Relaxed surfaces of As2Se2S (Pnma)

Miller indices refer to the conventional cell with roughly a = 11.5 Å, b = 3.7 Å, c = 11.1 Å. A slab's termination, or an adsorbate's site, needn't be the most stable one. Unless it was free, the lattice is the bulk crystal's, which may come from another functional.

A (201) slab (24 As, 12 S and 24 Se atoms), relaxed in r2SCAN+D4 with the first 38 atoms held:
60
Lattice="3.6604 0 0 0 25.7418 0 0 0 31.819" pbc="T T F"
As 0.915 9.088 12.232
As 0.915 13.658 12.24
Se 2.745 15.577 12.167
Se 0.915 1.096 12.307
S 2.745 11.707 12.269
As 2.745 20.088 12.252
Se 2.745 7.452 12.463
Se 2.745 4.126 12.892
As 0.915 23.411 12.974
As 2.745 1.867 13.769
Se 0.915 21.152 13.851
Se 0.915 17.826 14.28
Se 2.745 24.181 14.436
As 0.915 5.19 14.491
As 2.745 11.62 14.502
S 0.915 13.571 14.474
As 2.745 16.189 14.511
Se 0.915 9.7 14.576
S 0.915 3.43 15.87
S 2.745 6.31 16.09
Se 2.745 0.04 17.383
As 0.915 19.292 17.449
As 2.745 4.55 17.468
Se 0.915 11.3 17.524
S 2.745 21.911 17.486
As 0.915 23.862 17.457
Se 2.745 17.656 17.68
Se 2.745 14.33 18.109
As 0.915 7.873 18.191
As 2.745 12.071 18.986
Se 0.915 5.614 19.067
Se 0.915 2.288 19.497
As 2.745 0.652 19.728
Se 2.745 8.643 19.652
As 0.915 15.394 19.708
As 2.745 21.823 19.719
S 0.915 23.775 19.691
Se 0.915 19.904 19.793
Se 2.745 5.287 6.996
As 0.915 24.566 7.038
S 2.745 1.413 7.111
As 0.915 3.394 7.129
Se 2.745 22.92 7.055
Se 0.915 16.202 7.634
Se 2.745 19.422 7.759
Se 0.915 7.714 8.947
As 2.745 17.248 8.887
As 2.745 1.303 9.331
S 0.915 3.266 9.344
As 2.745 6.107 9.291
As 0.915 20.6 9.25
Se 0.915 25.098 9.393
S 0.915 18.933 10.744
S 2.745 21.819 10.85
S 0.915 13.714 21.152
S 2.745 16.627 21.198
As 2.745 15.008 22.718
As 0.915 18.334 23.026
Se 0.915 16.185 24.208
Se 2.745 19.419 24.245

A (101) slab (16 As, 8 S and 16 Se atoms), relaxed in r2SCAN+D4 with the first 22 atoms held:
40
Lattice="3.6604 0 0 0 16.3903 0 0 0 31.4581" pbc="T T F"
Se 2.745 11 11.426
Se 0.915 4.662 11.839
S 2.745 0.965 12.195
As 2.745 6.504 12.38
As 2.745 15.249 12.942
S 0.915 8.363 12.974
As 2.745 10.834 13.843
Se 0.915 12.459 14.144
As 0.915 1.779 14.684
Se 0.915 15.749 14.796
Se 0.915 5.24 15.143
Se 2.745 2.044 16.315
Se 2.745 7.926 16.662
As 2.745 5.506 16.774
Se 2.745 11.216 17.314
As 0.915 12.84 17.615
As 0.915 8.426 18.516
S 2.745 15.311 18.484
As 0.915 0.78 19.078
S 0.915 6.319 19.263
Se 2.745 2.623 19.619
Se 0.915 12.674 20.033
Se 0.915 13.129 7.281
Se 2.745 16.112 8.482
As 2.745 13.686 8.815
Se 2.745 3.268 8.972
As 0.915 4.847 9.424
As 0.915 0.338 10.282
S 2.745 7.297 10.296
As 0.915 9.164 10.898
S 0.915 14.662 11.136
S 2.745 9.012 20.322
As 2.745 14.51 20.561
As 2.745 6.946 21.176
S 0.915 16.378 21.162
As 2.745 2.437 22.034
Se 0.915 4.016 22.487
As 0.915 9.989 22.643
Se 0.915 7.563 22.976
Se 2.745 10.545 24.177
